Relaxed structures from a DFT study of these cases:
- the reaction HfCp(NMe2)3 → Hf(C5H5)(NMe2)2* + NMe2* (with further changes of bonds; HfCp(NMe2)3 = (cyclopentadienyl)tris(dimethylamido)hafnium) on Cu2O(100) with 5.6 bridging OH per nm² (a model of copper's native oxide)
- the reaction O-H* + HfCp(NMe2)3 → O-Hf(C5H5)(NMe2)2* + HNMe2 (HfCp(NMe2)3 = (cyclopentadienyl)tris(dimethylamido)hafnium) on Cu2O(100) with 5.6 bridging OH per nm² (a model of copper's native oxide)
- (cyclopentadienyl)tris(dimethylamido)hafnium adsorbed on Cu2O(100) with 5.6 bridging OH per nm² (a model of copper's native oxide)

They can include metastable forms and reference structures, such as a clean host or a free molecule. Learned potentials proposed many of the starting structures, and made any amorphous part.

A slab (C11Cu64H39HfN3O40), relaxed in r2SCAN+rVV10 with the first 56 atoms held:
158
Lattice="11.9648 0 0 0 11.9648 0 0 0 32.5" pbc="T T F"
H 2.984 0.804 6.008
H 8.967 0.816 6.012
H 5.975 3.802 6.002
H 11.955 3.81 6.005
H 2.991 6.791 6.003
H 8.97 6.787 6
H -0.001 9.783 6.015
H 5.982 9.79 6.003
O 5.976 2.989 6.521
O 11.957 2.994 6.521
O 2.989 5.976 6.522
O 8.971 5.975 6.521
O 5.98 8.975 6.521
O 11.962 8.967 6.53
O 2.984 11.954 6.526
O 8.966 11.963 6.525
Cu 1.565 0.014 7.71
Cu 4.402 0.014 7.711
Cu 7.549 0.019 7.712
Cu 10.384 0.017 7.71
Cu 1.411 3.013 7.706
Cu 4.558 3.011 7.706
Cu 7.394 3.013 7.707
Cu 10.54 3.014 7.707
Cu 1.57 6.001 7.706
Cu 4.406 5.999 7.708
Cu 7.552 5.999 7.706
Cu 10.388 6.001 7.708
Cu 1.416 8.988 7.714
Cu 4.563 8.997 7.706
Cu 7.397 8.995 7.708
Cu 10.542 8.988 7.713
O 5.975 0.001 8.656
O 2.984 2.988 8.651
O 8.967 2.99 8.653
O 5.98 5.982 8.652
O 11.962 5.983 8.652
O 2.992 8.972 8.655
O 8.968 8.971 8.656
O 11.957 11.963 8.655
Cu 2.983 1.487 9.714
Cu 5.978 1.505 9.71
Cu 8.969 1.488 9.714
Cu 11.958 1.503 9.708
Cu 2.985 4.491 9.708
Cu 5.98 4.481 9.716
Cu 8.97 4.493 9.71
Cu 11.96 4.482 9.714
Cu 2.989 7.469 9.715
Cu 5.978 7.486 9.708
Cu 8.969 7.469 9.718
Cu 11.961 7.485 9.71
Cu 2.986 10.476 9.71
Cu 5.977 10.464 9.718
Cu 8.969 10.476 9.71
Cu 11.958 10.46 9.715
O 2.997 0 10.786
O 9.031 0 10.794
O 6.015 2.989 10.788
O 11.931 2.99 10.784
O 2.977 5.977 10.8
O 8.999 5.975 10.806
O 5.891 8.969 10.778
O 11.941 8.97 10.787
Cu 4.509 0.003 11.832
Cu 4.512 3.002 11.842
Cu 4.493 5.965 11.823
Cu 7.402 8.958 11.808
Cu 10.407 8.956 11.803
Cu 7.524 11.945 11.847
Cu 10.524 0.005 11.879
Cu 1.452 3.002 11.854
Cu 7.504 2.99 11.868
Cu 10.458 2.99 11.878
Cu 1.484 5.987 11.855
Cu 7.482 5.975 11.858
Cu 10.497 5.992 11.892
Cu 1.447 9.026 11.884
Cu 4.443 8.957 11.91
Cu 1.536 11.961 11.899
O 2.981 2.993 12.855
O 5.96 5.967 12.91
O 8.896 8.96 12.853
O 2.941 9.088 12.946
O 6.011 11.933 12.892
O 8.98 2.99 12.972
O 0.04 6.006 12.972
O 0.055 11.952 12.975
Cu 3.161 1.45 13.847
Cu 6.081 1.545 13.831
Cu 6.06 4.363 13.81
Cu 8.9 7.398 13.842
Cu 6.084 7.558 13.829
Cu 11.6 10.362 13.814
Cu 8.885 10.527 13.836
Cu 8.941 1.392 13.889
Cu 11.863 1.575 13.884
Cu 11.873 4.425 13.89
Cu 8.947 4.579 13.901
Cu 11.681 7.579 13.894
Cu 6.038 10.358 13.854
Cu 3.197 10.658 13.884
Cu 3.081 4.162 14.251
Cu 2.339 8.23 14.439
O 11.051 8.986 14.919
O 6.131 2.956 15.03
O 3.353 0.094 15.099
O 11.762 2.998 15.073
O 8.845 6.002 15.079
O 6.07 8.946 15.061
O 8.803 11.931 15.06
H 4.268 0.131 15.413
H 6.997 2.957 15.459
H 10.873 2.999 15.452
H 6.92 8.964 15.521
H 9.649 6.057 15.612
H 9.58 11.876 15.63
H 4.782 6.265 15.725
H 11.503 9.111 15.805
N 3.083 5.033 15.924
H 2.494 5.887 15.863
O 1.842 7.508 15.994
H 11.612 11.484 16.204
H 5.098 4.661 16.429
C 4.4 5.497 16.402
H 1.358 11.097 16.351
H 1.499 3.793 16.569
H 11.487 6.723 16.792
C 2.467 4.138 16.929
C 0.412 11.086 16.899
H 3.112 3.271 17.085
H 4.657 8.283 17.287
H 3.535 10.695 17.276
H 4.301 5.925 17.404
N 0.062 9.755 17.357
H 9.942 10.108 17.374
H 11.68 5.161 17.601
Hf 1.555 8.315 17.706
H 0.49 11.806 17.729
C 11.489 6.232 17.774
H 2.343 4.674 17.878
C 10.75 9.779 18.049
C 4.005 8.665 18.058
C 3.415 9.951 18.051
H 10.478 6.326 18.199
H 10.49 8.787 18.42
N 0.528 6.824 18.648
H 10.762 10.47 18.905
C 3.553 7.989 19.217
C 2.618 10.079 19.215
H 3.816 6.984 19.516
H 2.027 10.94 19.488
H 0.705 5.073 19.811
C 0.541 6.156 19.926
C 2.7 8.869 19.933
H 11.55 6.276 20.458
H 1.332 6.549 20.563
H 2.192 8.65 20.86
